Relaxed point defects in PSbIn2 (I-42d)

Each is one defect in a periodic cell, named by the atoms that it adds and removes. Nearby atoms may have rearranged, and its site needn't be the most stable one. Unless it was free, the lattice is the bulk crystal's, which may come from another functional.

One P vacancy (In24P11Sb12, charge -3), relaxed in r2SCAN+rVV10:
47
Lattice="3.104 -9.3119 -6.1613 3.104 9.3119 -6.1613 9.3119 -3.104 6.1613" pbc="T T T"
P 6.134 -2.989 -9.323
In 4.703 -4.471 -7.752
In 7.796 -1.804 -7.758
In 4.624 1.793 -7.733
P 3.123 -3.158 -6.15
Sb 6.217 -0.014 -6.221
P 9.303 3.066 -6.192
Sb 6.119 -6.285 -6.07
P 9.328 -3.111 -6.146
In 4.222 -8.272 -4.853
In 14.352 -4.13 -4.795
In 4.47 -1.562 -4.651
In 4.43 4.786 -4.672
In 7.976 -4.711 -4.637
In 10.663 -1.493 -4.605
In 7.907 1.57 -4.628
P 3.167 -6.346 -3.165
P 3.164 0.039 -3.151
Sb 6.256 -9.323 -3.104
Sb 6.227 -3.119 -3.078
P 9.295 0.071 -3.067
Sb 6.171 3.179 -3.104
P 9.298 6.152 -3.132
P 9.328 -6.245 -3.047
Sb 12.34 -3.104 -3.037
In 4.587 -4.896 -1.585
In 7.819 -7.654 -1.505
In 10.855 -4.879 -1.475
In 7.772 -1.334 -1.529
In 4.637 1.405 -1.543
In 10.85 1.475 -1.527
In 7.806 4.825 -1.508
In 1.354 -0.731 -1.403
Sb 2.978 -2.951 -0.176
Sb 9.472 -9.489 -0.055
P 6.205 0.016 -0.004
P 12.402 0.057 -0.015
Sb 9.301 -3.096 0.052
Sb 9.385 3.185 0.172
In 4.838 -1.616 1.492
In 11.059 -7.821 1.585
In 7.549 -4.75 1.564
In 11.073 -1.465 1.574
In 7.609 1.489 1.599
Sb 9.433 -6.108 3.164
Sb 9.229 -0.14 3.256
In 7.982 -2.427 4.838

One P vacancy (In24P11Sb12, charge +1), relaxed in r2SCAN+rVV10:
47
Lattice="3.104 -9.3119 -6.1613 3.104 9.3119 -6.1613 9.3119 -3.104 6.1613" pbc="T T T"
P 6.211 -3.046 -9.268
Sb 9.313 -0.069 -9.223
P 6.16 3.096 -9.242
In 4.639 -4.411 -7.748
In 7.752 -1.798 -7.651
In 4.636 1.773 -7.667
Sb 6.105 -6.255 -6.168
P 3.115 3.139 -6.151
P 9.298 3.084 -6.18
P 9.313 -3.146 -6.146
Sb 6.194 -0.005 -6.147
In 14.311 -4.449 -4.669
In 4.367 -7.857 -4.579
In 7.918 -4.685 -4.63
In 4.416 -1.564 -4.618
In 10.645 -1.545 -4.625
In 7.956 1.556 -4.612
In 4.46 4.688 -4.603
P 9.295 -6.219 -3.096
Sb 6.192 -3.1 -3.082
Sb 12.418 -3.077 -3.081
P 3.089 0.017 -3.081
P 9.314 0.015 -3.085
Sb 6.202 3.109 -3.062
Sb 12.393 3.082 -3.116
P 9.357 6.186 -3.047
In 7.77 -7.574 -1.553
In 4.64 -4.868 -1.563
In 10.851 -4.876 -1.563
In 1.461 -1.295 -1.594
In 7.766 -1.335 -1.551
In 4.64 1.347 -1.522
In 10.851 1.351 -1.522
In 7.785 4.841 -1.52
Sb 9.383 -9.419 -0.055
P 12.401 -6.205 -0.023
Sb 9.324 -3.092 -0.015
Sb 3.063 -3.031 -0.008
P 6.229 0.017 -0.005
Sb 9.398 3.159 0.066
In 11.073 -7.788 1.493
In 7.54 -4.659 1.506
In 4.919 -1.554 1.545
In 11.1 -1.535 1.518
In 7.564 1.553 1.564
Sb 9.327 -0.042 3.094
In 7.968 -1.959 4.694

One P vacancy (In24P11Sb12, charge -1), relaxed in r2SCAN+rVV10:
47
Lattice="3.104 -9.3119 -6.1613 3.104 9.3119 -6.1613 9.3119 -3.104 6.1613" pbc="T T T"
P 6.222 -3.083 -9.179
Sb 9.361 -0.068 -9.185
P 6.199 3.067 -9.222
In 4.678 -4.495 -7.686
In 4.619 1.806 -7.657
In 7.821 -1.833 -7.628
Sb 6.2 -0.015 -6.17
P 9.278 3.054 -6.216
P 9.303 -3.204 -6.071
P 3.125 3.198 -6.144
Sb 5.975 -6.427 -6.049
In 7.853 -4.784 -4.602
In 4.417 -1.568 -4.635
In 10.68 -1.559 -4.603
In 7.925 1.556 -4.607
In 4.496 4.779 -4.622
In 4.117 -8.192 -4.485
In 14.541 -4.227 -4.479
P 9.309 -6.243 -3.062
Sb 6.189 -3.098 -3.075
P 3.074 0.013 -3.13
P 9.337 0.046 -3.081
Sb 6.201 3.157 -3.053
Sb 12.387 -3.09 -3
In 1.158 -1.037 -1.701
In 7.787 -1.33 -1.563
In 7.836 -7.665 -1.507
In 10.836 -4.872 -1.506
In 4.586 -4.824 -1.537
In 4.586 1.378 -1.549
In 10.859 1.441 -1.514
In 7.829 4.879 -1.509
Sb 9.495 -9.593 -0.116
Sb 2.941 -2.872 -0.142
P 6.255 0.086 -0.052
P 12.405 -6.25 -0.009
Sb 9.299 -3.089 0.024
Sb 9.553 3.341 0.122
In 11.078 -7.881 1.475
In 7.501 -4.718 1.497
In 4.877 -1.513 1.453
In 11.103 -1.478 1.51
In 7.648 1.652 1.498
Sb 9.324 -6.271 2.963
P 6.198 -3.109 2.998
Sb 9.307 0.018 3.052
In 8.139 -2.155 4.488

One P vacancy (In24P11Sb12, charge -2, atomic moments summing to 0.5 μB), relaxed in r2SCAN+rVV10:
47
Lattice="3.104 -9.3119 -6.1613 3.104 9.3119 -6.1613 9.3119 -3.104 6.1613" pbc="T T T"
P 6.237 3.026 -9.254
P 6.169 -3.034 -9.246
Sb 9.349 -0.035 -9.227
In 4.7 -4.488 -7.708
In 7.804 -1.815 -7.693
In 4.617 1.8 -7.69
P 3.112 -3.154 -6.158
Sb 6.206 -0.01 -6.19
P 9.29 3.064 -6.2
P 3.105 3.182 -6.159
Sb 6.055 -6.363 -6.051
P 9.317 -3.15 -6.112
In 4.148 -8.203 -4.663
In 14.468 -4.187 -4.659
In 7.92 -4.749 -4.626
In 4.443 -1.565 -4.639
In 10.676 -1.533 -4.6
In 7.911 1.57 -4.615
In 4.455 4.782 -4.635
P 9.317 -6.244 -3.05
Sb 6.21 -3.11 -3.08
P 3.109 0.022 -3.135
P 9.316 0.058 -3.079
Sb 6.181 3.168 -3.07
Sb 12.376 -3.105 -3.025
In 4.591 -4.846 -1.553
In 7.784 -1.336 -1.552
In 1.224 -0.938 -1.59
In 7.825 -7.664 -1.508
In 10.854 -4.877 -1.493
In 4.608 1.381 -1.541
In 10.845 1.453 -1.519
In 7.819 4.857 -1.508
Sb 9.493 -9.553 -0.081
Sb 2.954 -2.904 -0.141
Sb 9.305 -3.093 0.033
P 6.23 0.041 -0.031
Sb 9.465 3.264 0.146
In 11.08 -7.858 1.528
In 7.525 -4.724 1.526
In 4.862 -1.559 1.485
In 11.087 -1.472 1.541
In 7.617 1.577 1.536
Sb 9.364 -6.212 3.043
P 6.206 -3.129 3.026
Sb 9.271 -0.049 3.143
In 8.102 -2.258 4.647

One P vacancy (In24P11Sb12, charge -4, atomic moments summing to 0.5 μB), relaxed in r2SCAN+rVV10:
47
Lattice="3.104 -9.3119 -6.1613 3.104 9.3119 -6.1613 9.3119 -3.104 6.1613" pbc="T T T"
P 6.149 -3.063 -9.284
In 7.811 -1.791 -7.792
In 4.603 1.782 -7.754
In 4.738 -4.52 -7.698
P 9.361 -3.073 -6.173
Sb 6.223 -0.011 -6.237
P 9.302 3.09 -6.171
P 3.14 -3.152 -6.147
Sb 6.165 -6.309 -6.023
In 4.072 -8.164 -4.932
In 14.515 -4.27 -4.908
In 8.02 -4.688 -4.673
In 4.44 4.737 -4.657
In 4.473 -1.541 -4.641
In 10.711 -1.492 -4.609
In 7.92 1.555 -4.632
Sb 6.175 -9.261 -3.178
P 3.14 -6.292 -3.136
P 9.329 -6.225 -3.051
Sb 12.434 -3.161 -3.139
Sb 6.233 -3.136 -3.094
P 3.125 -0.012 -3.102
P 9.302 0.039 -3.068
Sb 6.187 3.146 -3.087
In 4.586 -4.881 -1.553
In 7.76 -7.622 -1.542
In 10.905 -4.864 -1.513
In 7.772 -1.362 -1.527
In 4.628 1.369 -1.535
In 10.829 1.456 -1.515
In 7.828 4.847 -1.536
In 1.279 -0.792 -1.29
Sb 2.985 -2.997 -0.156
Sb 9.423 -9.39 -0.074
Sb 9.322 -3.115 0.045
P 6.195 -0.021 -0.001
P 12.384 0.027 -0.006
Sb 9.357 3.176 0.159
In 4.798 -1.621 1.513
In 11.035 -7.778 1.595
In 7.543 -4.717 1.59
In 11.069 -1.495 1.608
In 7.585 1.496 1.577
P 6.22 -3.095 3.053
Sb 9.399 -6.104 3.191
Sb 9.231 -0.105 3.24
In 8.002 -2.297 4.919

One Sb vacancy (In24P12Sb11, charge +3), relaxed in r2SCAN+rVV10:
47
Lattice="3.104 -9.3119 -6.1613 3.104 9.3119 -6.1613 9.3119 -3.104 6.1613" pbc="T T T"
P 6.201 -3.129 -9.253
In 4.383 2.024 -7.979
In 8.049 -2.036 -7.944
In 4.684 -4.501 -7.706
Sb 6.204 -6.237 -6.157
P 9.347 -3.153 -6.118
In 4.4 -7.765 -4.657
In 14.229 -4.657 -4.666
In 4.47 4.677 -4.678
In 7.968 -4.722 -4.634
In 10.703 -1.546 -4.637
In 4.182 -1.836 -4.376
In 8.245 1.837 -4.37
Sb 6.176 -9.241 -3.064
P 3.13 -6.179 -3.096
P 9.313 -6.216 -3.077
Sb 12.435 -3.183 -3.085
Sb 6.278 -3.089 -3.096
P 3.096 0.023 -3.096
P 9.334 -0.033 -3.077
Sb 6.137 3.076 -3.076
P 9.289 6.206 -3.085
In 10.857 -11.085 -1.573
In 1.526 -1.335 -1.557
In 7.798 -7.549 -1.519
In 10.813 -4.864 -1.521
In 4.64 -4.808 -1.53
In 7.737 -1.292 -1.505
In 4.645 1.291 -1.491
In 10.858 1.376 -1.527
In 7.797 4.819 -1.549
P 12.413 -6.233 -0.067
Sb 9.326 -9.328 -0.028
P 6.229 -6.167 -0.05
Sb 3.103 -3.056 -0.013
Sb 9.295 -3.087 -0.027
P 6.198 0.002 0.041
P 12.395 -0.003 0.026
Sb 9.309 3.088 0.035
In 11.046 -7.759 1.507
In 7.561 -4.609 1.539
In 11.027 -1.567 1.53
In 4.848 -1.545 1.569
In 7.551 1.54 1.573
Sb 9.305 -6.202 3.058
Sb 9.318 -0.01 3.079
P 9.304 -3.097 6.125

One Sb vacancy (In24P12Sb11, charge -3), relaxed in r2SCAN+rVV10:
47
Lattice="3.104 -9.3119 -6.1613 3.104 9.3119 -6.1613 9.3119 -3.104 6.1613" pbc="T T T"
P 6.31 -2.982 -9.059
Sb 9.179 -0.103 -9.055
P 6.164 2.977 -9.098
In 4.659 -4.45 -7.735
In 7.44 -1.488 -6.998
In 4.969 1.529 -7.017
Sb 6.208 -6.245 -6.163
P 3.109 -3.152 -6.161
P 9.347 -3.127 -6.106
Sb 12.385 -0.011 -6.105
P 3.09 3.172 -6.135
In 4.743 -1.218 -5.34
In 7.656 1.286 -5.309
In 7.955 -4.643 -4.592
In 4.465 -7.784 -4.539
In 14.222 -4.649 -4.525
In 10.677 -1.621 -4.482
In 4.42 4.696 -4.517
Sb 6.104 -2.945 -3.302
P 3.224 -0.067 -3.277
P 9.175 0.071 -3.238
Sb 6.292 2.984 -3.232
P 9.315 -6.244 -3.104
P 9.307 6.198 -3.084
Sb 12.587 -3.022 -2.883
In 4.688 -4.788 -1.672
In 7.737 -7.565 -1.57
In 10.911 -4.907 -1.584
In 1.632 -1.308 -1.621
In 7.726 -1.346 -1.636
In 4.64 1.339 -1.638
In 10.797 1.31 -1.607
In 7.705 4.814 -1.578
In 10.837 -11.088 -1.484
P 6.204 -6.15 -0.091
Sb 9.323 -3.094 -0.074
Sb 3.098 -3.113 -0.017
P 0.039 -0.022 -0.003
P 6.156 -0.028 -0.018
Sb 9.344 3.133 0.025
In 7.553 -4.651 1.489
In 11.087 -1.54 1.528
In 7.546 1.528 1.488
In 11.122 -7.83 1.607
In 4.783 -1.532 1.599
Sb 9.317 -6.206 3.063
Sb 9.283 -0.032 3.08

One Sb vacancy (In24P12Sb11, charge +1), loosely relaxed in r2SCAN+rVV10:
47
Lattice="3.104 -9.3119 -6.1613 3.104 9.3119 -6.1613 9.3119 -3.104 6.1613" pbc="T T T"
P 6.23 -3.032 -9.161
Sb 9.25 -0.01 -9.178
P 6.197 3.012 -9.177
In 4.653 -4.45 -7.725
In 7.633 -1.608 -7.494
In 4.728 1.622 -7.54
Sb 6.206 -6.204 -6.167
P 3.142 -3.095 -6.168
P 9.283 -3.08 -6.132
P 3.113 3.092 -6.146
In 4.61 -1.443 -4.827
In 7.925 1.559 -4.686
In 4.453 -7.766 -4.623
In 7.977 -4.671 -4.611
In 14.213 -4.658 -4.637
In 10.702 -1.554 -4.613
In 4.428 4.712 -4.612
Sb 6.216 -3.051 -3.153
P 3.183 0.001 -3.192
P 9.318 -6.222 -3.088
P 9.261 -0.039 -3.126
Sb 6.141 3.074 -3.107
P 9.306 6.195 -3.079
Sb 12.465 -3.129 -3.042
In 7.768 -7.564 -1.567
In 4.627 -4.824 -1.606
In 1.604 -1.333 -1.614
In 10.858 1.328 -1.603
In 7.732 4.86 -1.575
In 10.869 -11.089 -1.533
In 10.862 -4.889 -1.543
In 7.736 -1.355 -1.518
In 4.625 1.312 -1.524
P 6.173 -6.213 -0.078
Sb 9.336 -9.3 -0.005
Sb 3.101 -3.087 -0.018
Sb 9.295 -3.131 -0.005
P 0.043 -0.013 -0.041
P 6.173 -0.017 0.023
Sb 9.315 3.101 -0.012
In 7.516 -4.688 1.533
In 11.048 -1.549 1.54
In 7.553 1.541 1.529
In 11.106 -7.779 1.579
In 4.832 -1.571 1.579
Sb 9.32 -6.211 3.057
Sb 9.302 -0.008 3.078

One Sb vacancy (In24P12Sb11, charge -1), relaxed in r2SCAN+rVV10:
47
Lattice="3.104 -9.3119 -6.1613 3.104 9.3119 -6.1613 9.3119 -3.104 6.1613" pbc="T T T"
P 6.356 -2.909 -8.992
P 6.126 2.895 -9.029
In 4.687 -4.377 -7.677
In 7.848 -1.333 -7.275
In 4.627 1.397 -7.228
Sb 6.205 -6.216 -6.165
P 9.347 -3.142 -6.172
Sb 6.192 6.203 -6.18
P 3.105 9.308 -6.159
P 3.113 -3.115 -6.095
Sb 12.387 0.017 -6.13
P 3.102 3.151 -6.041
In 7.929 1.092 -5.19
In 4.491 -1.056 -5.14
In 4.424 -7.754 -4.577
In 7.919 -4.597 -4.612
In 10.689 -1.619 -4.559
In 14.257 -4.682 -4.548
In 4.487 4.717 -4.464
Sb 6.079 -2.882 -3.337
Sb 6.301 2.877 -3.301
P 3.093 0.002 -3.151
Sb 6.244 -9.298 -3.095
P 9.304 -6.178 -3.126
P 9.276 -0.012 -3.145
Sb 12.417 3.083 -3.08
Sb 12.467 -3.15 -3.011
In 4.643 -4.788 -1.69
In 7.742 4.743 -1.653
In 7.774 -7.502 -1.585
In 7.723 -1.377 -1.611
In 1.561 -1.327 -1.566
In 4.64 1.341 -1.598
In 10.859 1.293 -1.562
In 10.819 -11.078 -1.5
In 10.867 -4.936 -1.525
P 6.165 -6.18 -0.112
Sb 9.299 -3.112 -0.033
P 6.193 -0.012 -0.027
Sb 9.356 3.1 0.025
In 7.539 -4.709 1.496
In 4.871 -1.587 1.518
In 7.537 1.548 1.513
In 10.988 -1.502 1.597
In 11.105 -7.856 1.651
P 6.219 -3.136 3.06
Sb 9.264 0.053 3.148

One Sb vacancy (In24P12Sb11, charge -2, atomic moments summing to 0.5 μB), relaxed in r2SCAN+rVV10:
47
Lattice="3.104 -9.3119 -6.1613 3.104 9.3119 -6.1613 9.3119 -3.104 6.1613" pbc="T T T"
Sb 9.25 -0.067 -9.129
P 6.155 2.935 -9.067
P 6.313 -2.954 -9.029
In 4.66 -4.421 -7.704
In 7.591 -1.413 -7.122
In 4.854 1.447 -7.089
Sb 6.205 -6.232 -6.164
Sb 6.199 6.197 -6.175
P 3.097 -3.147 -6.128
P 9.344 -3.127 -6.128
Sb 12.381 -0.008 -6.122
P 3.104 3.157 -6.088
In 7.748 1.232 -5.265
In 4.632 -1.17 -5.24
In 4.457 -7.781 -4.552
In 7.943 -4.629 -4.605
In 14.227 -4.655 -4.534
In 10.675 -1.609 -4.51
In 4.444 4.712 -4.489
Sb 6.105 -2.921 -3.316
Sb 6.286 2.948 -3.251
P 3.17 -0.049 -3.221
P 9.208 0.055 -3.206
P 9.312 -6.216 -3.114
Sb 12.539 -3.058 -2.928
In 4.667 -4.787 -1.682
In 7.754 -7.54 -1.58
In 10.897 -4.915 -1.564
In 1.601 -1.323 -1.592
In 7.73 -1.347 -1.627
In 4.634 1.338 -1.618
In 10.831 1.302 -1.597
In 7.722 4.794 -1.614
In 10.835 -11.085 -1.496
P 6.198 -6.151 -0.11
Sb 9.318 -3.096 -0.065
P 0.024 -0.016 -0.002
P 6.171 -0.018 -0.022
Sb 9.351 3.119 0.02
In 7.556 -4.673 1.484
In 7.544 1.539 1.496
In 11.108 -7.858 1.624
In 4.824 -1.557 1.561
In 11.05 -1.531 1.559
Sb 9.321 -6.216 3.065
P 6.215 -3.125 3.065
Sb 9.28 0.003 3.102

One Sb vacancy (In24P12Sb11, charge -4, atomic moments summing to 0.5 μB), relaxed in r2SCAN+rVV10:
47
Lattice="3.104 -9.3119 -6.1613 3.104 9.3119 -6.1613 9.3119 -3.104 6.1613" pbc="T T T"
P 6.204 -0.012 -12.3
P 6.163 3.032 -9.157
P 6.298 -3.003 -9.105
Sb 9.183 -0.099 -9.07
In 4.657 -4.43 -7.734
In 5.07 1.514 -7.071
In 7.392 -1.477 -7.04
Sb 6.215 -6.236 -6.175
P 3.14 -3.087 -6.167
Sb 6.196 6.188 -6.171
P 9.339 -3.105 -6.126
Sb 12.383 0.01 -6.099
P 3.125 3.112 -6.138
In 4.782 -1.13 -5.278
In 7.622 1.181 -5.28
In 7.961 -4.627 -4.605
In 4.464 -7.768 -4.546
In 14.176 -4.661 -4.522
In 10.673 -1.619 -4.479
In 4.408 4.669 -4.525
Sb 6.107 -2.959 -3.291
Sb 6.308 2.98 -3.253
P 3.183 -0.076 -3.214
P 9.199 0.068 -3.196
P 9.319 -6.23 -3.108
Sb 12.423 3.093 -3.082
P 9.297 6.195 -3.086
Sb 12.59 -2.999 -2.883
In 4.698 -4.802 -1.665
In 7.731 -7.559 -1.573
In 10.918 -4.881 -1.586
In 7.743 -1.365 -1.632
In 1.595 -1.299 -1.576
In 10.839 1.254 -1.58
In 4.648 1.353 -1.649
In 7.69 4.809 -1.575
In 10.819 -11.077 -1.485
P 6.172 -6.194 -0.07
Sb 9.31 -3.112 -0.041
P 6.167 -0.024 -0.03
Sb 9.35 3.112 -0.006
In 7.533 -4.69 1.503
In 11.094 -1.554 1.541
In 7.549 1.535 1.484
In 11.15 -7.774 1.559
In 4.784 -1.524 1.585
Sb 9.284 -0.025 3.082

One In vacancy (In23P12Sb12, charge -3), loosely relaxed in r2SCAN+rVV10:
47
Lattice="3.104 -9.3119 -6.1613 3.104 9.3119 -6.1613 9.3119 -3.104 6.1613" pbc="T T T"
P 6.222 -3.095 -9.229
In 7.887 -1.657 -7.842
In 4.725 1.859 -7.77
In 4.802 -4.516 -7.584
P 3.119 -3.119 -6.163
P 9.304 -3.094 -6.204
Sb 6.201 -0.015 -6.215
P 3.106 3.104 -6.166
P 9.289 3.08 -6.204
P 3.291 -9.165 -6.027
Sb 5.929 -6.431 -5.814
In 7.896 -4.724 -4.758
In 14.284 -4.577 -4.671
In 10.674 -1.568 -4.636
In 4.451 -1.542 -4.61
In 7.929 1.544 -4.639
In 4.462 4.687 -4.631
Sb 5.973 -9.086 -3.433
P 3.249 -6.348 -3.227
P 9.28 -6.198 -3.099
Sb 6.22 -3.13 -3.096
Sb 12.444 -3.105 -3.076
P 3.108 0.012 -3.054
P 9.309 0.001 -3.091
Sb 6.168 3.079 -3.046
In 7.66 -7.664 -1.667
In 4.567 -4.909 -1.601
In 10.874 -4.893 -1.557
In 7.771 4.857 -1.554
In 10.942 -11.158 -1.452
In 1.486 -1.298 -1.492
In 7.734 -1.341 -1.549
In 10.861 1.364 -1.541
In 4.532 1.438 -1.386
Sb 9.308 -9.302 -0.037
Sb 3.139 -3.08 -0.01
Sb 9.319 -3.103 -0.01
P 6.198 0.002 0.01
Sb 9.336 3.129 0.033
In 7.533 -4.688 1.512
In 11.142 -7.833 1.583
In 11.065 -1.537 1.57
In 7.558 1.546 1.564
In 4.814 -1.481 1.654
Sb 9.338 -6.213 3.059
P 6.238 -3.107 3.082
Sb 9.325 0.022 3.138

One In vacancy (In23P12Sb12, charge -2, atomic moments summing to 0.5 μB), loosely relaxed in r2SCAN+rVV10:
47
Lattice="3.104 -9.3119 -6.1613 3.104 9.3119 -6.1613 9.3119 -3.104 6.1613" pbc="T T T"
P 6.195 -3.131 -9.211
In 7.791 -1.622 -7.848
In 4.704 1.869 -7.758
In 4.745 -4.543 -7.57
P 9.287 -3.06 -6.247
Sb 6.177 0.009 -6.188
P 9.282 3.097 -6.187
P 3.115 -3.132 -6.139
P 3.277 -9.188 -6.025
Sb 5.956 -6.514 -5.772
In 7.892 -4.704 -4.776
In 14.256 -4.589 -4.665
In 4.449 -1.557 -4.589
In 10.66 -1.571 -4.64
In 7.935 1.547 -4.627
In 4.459 4.686 -4.629
Sb 6.069 -9.049 -3.403
P 3.245 -6.372 -3.215
P 9.301 -6.173 -3.113
Sb 6.226 -3.136 -3.089
Sb 12.444 -3.097 -3.076
P 3.112 0.006 -3.051
P 9.317 -0.001 -3.093
Sb 6.167 3.089 -3.047
In 7.7 -7.58 -1.636
In 4.568 -4.914 -1.607
In 10.89 -4.887 -1.557
In 7.763 -1.358 -1.559
In 7.762 4.869 -1.565
In 10.937 -11.156 -1.458
In 1.486 -1.305 -1.501
In 10.858 1.37 -1.545
In 4.557 1.418 -1.398
Sb 9.296 -9.318 -0.045
Sb 3.131 -3.09 -0.021
Sb 9.335 -3.11 -0.007
P 6.24 0.002 -0.003
P 12.408 0.012 0
Sb 9.33 3.136 0.022
In 7.542 -4.674 1.512
In 11.127 -7.851 1.585
In 4.845 -1.492 1.573
In 11.08 -1.545 1.564
In 7.57 1.559 1.561
Sb 9.335 -6.213 3.059
P 6.226 -3.094 3.079
Sb 9.329 0 3.132

One interstitial P atom (In24P13Sb12, charge +1), loosely relaxed in r2SCAN+rVV10:
49
Lattice="3.104 -9.3119 -6.1613 3.104 9.3119 -6.1613 9.3119 -3.104 6.1613" pbc="T T T"
P 6.348 -0.108 -12.144
P 6.188 -3.122 -9.202
Sb 9.291 -0.001 -9.222
P 6.077 3.288 -9.129
In 4.626 -4.452 -7.698
In 7.742 -1.787 -7.689
In 4.612 1.78 -7.674
P 9.322 -3.082 -6.162
Sb 6.239 0.044 -6.212
P 9.249 3.116 -6.187
Sb 6.162 -6.168 -6.113
Sb 6.146 6.188 -6.017
In 4.483 -1.536 -4.735
In 7.981 -4.633 -4.636
In 10.649 -1.505 -4.636
In 7.907 1.605 -4.58
In 14.141 -4.672 -4.528
In 4.403 4.57 -4.501
In 4.368 -7.506 -4.419
P 3.146 0.013 -3.212
Sb 12.275 3.015 -3.174
P 9.3 -6.183 -3.089
Sb 12.388 -3.057 -3.077
Sb 6.224 -3.041 -3.142
P 9.306 0.04 -3.101
P 9.383 6.152 -2.985
Sb 6.126 3.016 -2.94
In 1.544 -1.44 -1.925
In 4.705 -4.754 -1.573
In 10.846 -4.838 -1.553
In 7.775 -1.316 -1.573
In 11.015 -11.118 -1.51
In 7.763 -7.507 -1.548
In 10.8 1.336 -1.474
In 7.731 4.841 -1.526
In 4.485 1.201 -1.373
Sb 9.329 -9.356 -0.078
P 12.392 -6.193 -0.033
Sb 9.282 -3.098 -0.022
P 6.231 -0.039 0.023
P 12.398 0.021 0.011
Sb 9.291 3.124 0.046
P 2.271 -0.684 0.561
In 11.014 -7.728 1.466
In 7.499 -4.635 1.494
In 11.049 -1.54 1.489
In 7.529 1.556 1.559
In 5.027 -1.589 1.65
Sb 9.325 -0.002 3.059

One interstitial P atom (In24P13Sb12, charge +3), relaxed in r2SCAN+rVV10:
49
Lattice="3.104 -9.3119 -6.1613 3.104 9.3119 -6.1613 9.3119 -3.104 6.1613" pbc="T T T"
P 6.087 -3.25 -9.415
Sb 9.296 -0.038 -9.263
In 4.668 1.744 -7.752
In 7.724 -1.751 -7.707
In 4.642 -4.454 -7.534
P 3.144 -9.255 -6.181
P 9.285 -3.12 -6.186
Sb 6.242 -6.202 -6.096
P 3.086 -3.063 -6.123
Sb 6.141 -0.009 -6.143
In 10.661 -1.55 -4.69
In 8.013 1.52 -4.684
In 4.456 -7.74 -4.59
In 7.983 -4.627 -4.581
In 14.164 -4.495 -4.643
In 4.442 -1.577 -4.558
In 4.784 4.655 -4.601
P 3.106 -6.19 -3.068
P 9.283 -6.202 -3.068
Sb 6.229 -3.095 -3.064
Sb 12.339 -3.09 -3.054
P 9.286 -0.057 -3.141
P 3.126 -0.027 -3.029
Sb 6.299 2.991 -3.014
In 10.844 1.351 -1.73
In 7.73 -7.57 -1.557
In 4.695 -4.88 -1.556
In 7.708 4.968 -1.636
In 10.789 -11.117 -1.471
In 10.831 -4.896 -1.517
In 1.54 -1.349 -1.523
In 7.744 -1.315 -1.539
In 4.621 1.337 -1.484
Sb 3.2 -3.054 -0.067
Sb 9.326 -9.264 -0.008
P 6.217 -6.221 -0.018
Sb 9.282 -3.1 -0.034
P 6.21 0.009 -0.001
Sb 9.32 3.09 -0.014
P 12.287 0.138 0.193
In 11.103 -7.761 1.546
In 7.564 -4.683 1.51
In 4.901 -1.537 1.544
P 11.006 1.532 1.503
In 7.468 1.583 1.544
In 11.039 -1.711 1.599
Sb 9.354 -6.186 3.045
P 6.257 -3.107 3.045
Sb 9.305 0.055 3.092

One interstitial P atom (In24P13Sb12, charge -1), loosely relaxed in r2SCAN+rVV10:
49
Lattice="3.104 -9.3119 -6.1613 3.104 9.3119 -6.1613 9.3119 -3.104 6.1613" pbc="T T T"
P 6.254 -3.178 -9.082
Sb 9.465 -0.072 -9.145
In 4.689 1.827 -7.666
In 4.685 -4.548 -7.602
In 7.85 -1.791 -7.642
Sb 6.274 0.022 -6.2
P 3.144 3.198 -6.17
Sb 6.211 -6.319 -6.066
P 3.12 -3.162 -6.135
P 9.335 -3.119 -6.055
P 14.891 -2.61 -5.295
In 4.546 -1.58 -4.698
In 7.962 -4.696 -4.556
In 10.747 -1.535 -4.582
In 7.98 1.57 -4.596
In 4.463 4.748 -4.62
In 4.545 -7.828 -4.362
In 14.052 -4.617 -4.079
P 9.065 6.185 -3.317
P 3.259 0.071 -3.244
P 9.392 0.071 -3.072
Sb 6.25 3.194 -3.083
P 3.178 -6.156 -2.982
P 9.317 -6.245 -3.039
Sb 6.233 -3.094 -3.041
Sb 12.196 -3.053 -2.724
In 1.658 -1.369 -1.946
In 7.844 -1.311 -1.564
In 4.707 1.399 -1.585
In 10.93 1.49 -1.538
In 7.785 4.939 -1.487
In 7.883 -7.637 -1.417
In 4.653 -4.797 -1.443
In 10.709 -4.935 -1.333
P 11.922 5.516 -0.942
Sb 9.475 -9.561 -0.146
Sb 3.001 -2.991 -0.113
P 6.281 0.071 -0.065
P 6.211 -6.255 -0.046
Sb 9.223 -3.081 0.139
Sb 9.457 3.301 0.063
In 4.8 -1.466 1.339
In 11.138 -7.982 1.435
In 7.615 1.703 1.437
In 11.129 -1.489 1.477
In 7.448 -4.727 1.566
Sb 9.372 -6.337 2.827
Sb 9.365 0.11 2.953
In 7.763 -1.855 4.076

One interstitial P atom (In24P13Sb12, charge -3), loosely relaxed in r2SCAN+rVV10:
49
Lattice="3.104 -9.3119 -6.1613 3.104 9.3119 -6.1613 9.3119 -3.104 6.1613" pbc="T T T"
P 6.315 -2.755 -9.022
In 4.842 1.343 -8.082
In 4.665 -4.248 -7.79
In 7.881 -1.604 -7.489
P 3.605 2.677 -6.404
Sb 6.263 -6.114 -6.327
P 3.11 -3.059 -6.146
P 9.291 3.135 -6.107
P 9.338 -2.997 -6.002
Sb 6.335 0.105 -6.02
Sb 5.871 5.947 -5.914
In 14.501 -4.744 -4.871
In 4.599 -7.699 -4.727
In 7.883 -4.595 -4.588
In 4.51 -1.512 -4.621
In 10.713 -1.493 -4.478
In 8.046 1.665 -4.387
In 3.736 4.294 -4.174
Sb 12.471 -3.409 -3.426
P 3.199 -6.244 -3.173
Sb 6.259 -9.29 -3.087
P 3.161 0.011 -3.084
Sb 6.217 3.303 -3.078
P 9.198 -6.126 -3.002
Sb 6.157 -3.081 -2.962
P 9.461 0.06 -2.92
In 11.01 -10.877 -1.723
In 4.775 1.379 -1.624
In 7.73 -7.524 -1.468
In 10.876 -4.805 -1.543
In 1.724 -1.398 -1.499
In 7.809 -1.301 -1.455
In 11.406 1.117 -1.48
In 4.512 -4.843 -1.41
In 7.765 5.092 -1.416
Sb 8.588 2.618 -0.652
P 0.122 0.111 -0.155
Sb 9.337 -9.33 -0.014
P 6.032 -0.144 0.015
Sb 9.407 -3.022 0.102
P 10.729 2.253 0.689
In 11.102 -7.764 1.519
In 4.692 -1.741 1.482
In 11.314 -1.384 1.535
In 7.193 1.595 1.507
In 7.577 -4.622 1.556
Sb 9.341 0.266 2.821
Sb 9.391 -6.175 3.063
P 6.239 -3.038 3.092
